Relaxed structures: Fm-3m Ag(100) on Cmcm BaZnOS(010)

6 cells of Ag(100) on 2 of BaZnOS(010), with [001] along [100]; the film is strained by −0.5% and −3.7% in the plane and +2.9% along its normal. The learned potential PET-MAD placed the film on the substrate, for up to three pairs of terminations. DFT then relaxed up to 6 Å on each side of the interface, with the rest of the substrate held and the rest of the film rigid, and the same atoms of each slab alone.

The strained slab of Fm-3m Ag(100) alone (Ag36), relaxed in r2SCAN+rVV10:
36
Lattice="3.932 0 0 0 12.1887 0 0 0 24" pbc="T T F"
Ag 1.153 1.517 6.793
Ag 3.119 3.549 6.793
Ag 1.153 5.58 6.793
Ag 3.119 7.611 6.793
Ag 1.153 9.643 6.793
Ag 3.119 11.674 6.793
Ag 3.119 1.517 8.86
Ag 1.153 3.548 8.86
Ag 3.119 5.58 8.86
Ag 1.153 7.611 8.86
Ag 3.119 9.643 8.86
Ag 1.153 11.674 8.86
Ag 1.154 1.517 10.941
Ag 3.12 3.549 10.941
Ag 1.154 5.58 10.941
Ag 3.12 7.612 10.941
Ag 1.154 9.643 10.941
Ag 3.12 11.674 10.941
Ag 3.122 1.518 13.051
Ag 1.155 3.549 13.051
Ag 3.122 5.58 13.051
Ag 1.155 7.612 13.051
Ag 3.122 9.643 13.051
Ag 1.155 11.675 13.051
Ag 1.149 1.513 15.157
Ag 3.115 3.544 15.157
Ag 1.149 5.576 15.157
Ag 3.115 7.607 15.157
Ag 1.149 9.639 15.157
Ag 3.115 11.67 15.157
Ag 3.115 1.514 17.229
Ag 1.149 3.546 17.229
Ag 3.115 5.577 17.229
Ag 1.149 7.608 17.229
Ag 3.115 9.64 17.229
Ag 1.149 11.671 17.229
